Relaxed structures from a DFT study of HfF4 adsorbed on β-Si3N4(0001) with 6.0 NH2 and 6.0 NH per nm²

They can include metastable forms and reference structures, such as a clean host or a free molecule. Learned potentials proposed many of the starting structures, and made any amorphous part.

A slab (F4H45HfN69Si45), relaxed in r2SCAN+rVV10 with the first 60 atoms held:
164
Lattice="13.1581 0 0 -6.5791 11.3953 0 0 0 30" pbc="T T F"
H 10.907 0.976 5
H 6.859 1.361 5
H 1.971 1.461 5
H 4.328 4.775 5
H 0.28 5.159 5
H 8.55 5.26 5
H -2.251 8.573 5
H 6.859 8.957 5
H 1.971 9.058 5
H 4.546 1.866 5.36
H -0.657 2.727 5.36
H 9.268 3.005 5.359
H -2.033 5.664 5.36
H 5.922 6.525 5.36
H 2.689 6.803 5.359
H 4.546 9.463 5.36
H -0.657 10.323 5.36
H -3.89 10.602 5.359
N 8.772 0 6.197
Si 10.487 0.212 6.197
Si 7.731 1.379 6.197
Si 1.52 2.207 6.197
N -0.203 2.392 6.197
N 4.609 2.426 6.197
N 8.752 2.779 6.197
N 2.193 3.798 6.197
Si 3.908 4.011 6.197
Si 1.152 5.177 6.197
Si 8.099 6.006 6.197
N -1.97 6.225 6.197
N 6.376 6.191 6.197
N 2.173 6.577 6.197
N -4.386 7.597 6.197
Si -2.672 7.809 6.197
Si 7.731 8.975 6.197
Si 1.52 9.804 6.197
N -0.203 9.989 6.197
N 4.609 10.023 6.197
N -4.406 10.375 6.197
N 4.386 0 7.649
N 10.985 1.02 7.649
N 1.97 1.372 7.649
N 6.782 1.406 7.649
Si 5.059 1.591 7.649
Si -1.152 2.42 7.649
Si 9.251 3.586 7.649
N -2.193 3.799 7.649
N 4.406 4.818 7.649
N 0.203 5.205 7.649
N 8.549 5.171 7.649
Si -1.52 5.389 7.649
Si 5.427 6.218 7.649
Si 2.672 7.384 7.649
N 4.386 7.597 7.649
N -2.173 8.617 7.649
N 1.97 8.969 7.649
N 6.782 9.003 7.649
Si 5.059 9.188 7.649
Si -1.152 10.017 7.649
Si -3.908 11.183 7.649
N 8.776 0.002 9.121
Si 10.496 0.201 9.103
Si 7.741 1.389 9.101
Si 1.505 2.207 9.102
N -0.218 2.39 9.101
N 4.616 2.413 9.1
N 8.758 2.794 9.094
N 2.191 3.796 9.118
Si 3.909 4 9.1
Si 1.156 5.187 9.097
Si 8.082 6.005 9.104
N -1.973 6.211 9.086
N 6.355 6.186 9.102
N 2.188 6.584 9.097
N 8.767 7.597 9.126
Si -2.672 7.796 9.098
Si 7.737 8.988 9.104
Si 1.51 9.809 9.099
N -0.217 9.984 9.094
N 4.619 10.01 9.095
N -4.402 10.394 9.099
Si 5.086 1.572 10.548
N 0.203 5.224 10.534
Si -1.515 5.388 10.546
Si 2.675 7.405 10.55
N 1.967 8.978 10.548
N 11.001 0.998 10.558
N 1.954 1.379 10.571
N 6.802 1.403 10.557
Si -1.165 2.408 10.564
Si 9.241 3.606 10.555
N 10.963 3.798 10.646
N 4.393 4.807 10.563
N 8.519 5.176 10.56
Si 5.413 6.203 10.566
N 4.392 7.6 10.649
N -2.182 8.599 10.552
N 6.797 9.019 10.558
Si 5.08 9.186 10.556
Si -1.164 9.992 10.554
Si -3.913 11.194 10.566
N -2.192 11.386 10.651
N 4.567 2.447 11.917
N 8.747 2.728 11.929
N -2.052 6.251 11.918
N 2.154 6.543 11.928
N -0.156 9.99 11.934
N 4.583 10.052 11.941
Si 10.486 0.225 12.023
Si 7.744 1.352 12.021
Si 1.523 2.25 12.004
N -0.171 2.417 11.968
Si 3.871 3.994 11.997
Si 1.11 5.194 12.009
Si 8.097 6 12.032
N 6.391 6.177 11.97
Si -2.707 7.823 12.012
Si 7.71 8.971 12.032
Si 1.54 9.802 12.01
N -4.41 10.338 11.961
N 2.169 3.835 12.094
N 2.211 11.378 12.146
N 8.746 7.597 12.176
H 9.487 2.704 12.629
H -0.487 3.149 12.612
H -2.472 5.615 12.596
H 4.232 9.414 12.65
H -3.639 10.23 12.622
H -0.494 10.665 12.62
H 6.059 6.853 12.659
H 4.553 1.889 12.763
H 2.585 6.89 12.774
N 10.884 1.127 13.432
N 0.083 5.11 13.371
N 8.679 5.178 13.432
H -0.63 5.819 13.446
N -2.274 8.733 13.414
N 6.712 8.887 13.44
H 2.658 0.806 13.519
N 6.841 1.233 13.458
N 2.052 8.974 13.452
H 11.832 1.417 13.606
N 1.994 1.571 13.587
H 8.37 4.23 13.594
N 4.302 4.485 13.642
H -1.299 8.948 13.562
H 6.096 9.667 13.62
H 6.149 1.862 13.823
H 5.307 4.563 13.779
H 1.472 8.21 13.771
H 1.183 1.147 14.033
H 3.895 5.362 13.953
H 7.244 0.69 14.206
H 0.556 4.937 14.25
H 2.226 9.598 14.23
H 10.383 0.909 14.28
H 8.664 5.718 14.286
H -2.722 8.446 14.273
H 7.215 8.632 14.28
F 4.477 1.63 14.689
Hf 3.167 2.967 15.303
F 1.975 4.515 15.251
F 2.109 1.877 16.461
F 4.395 3.704 16.561
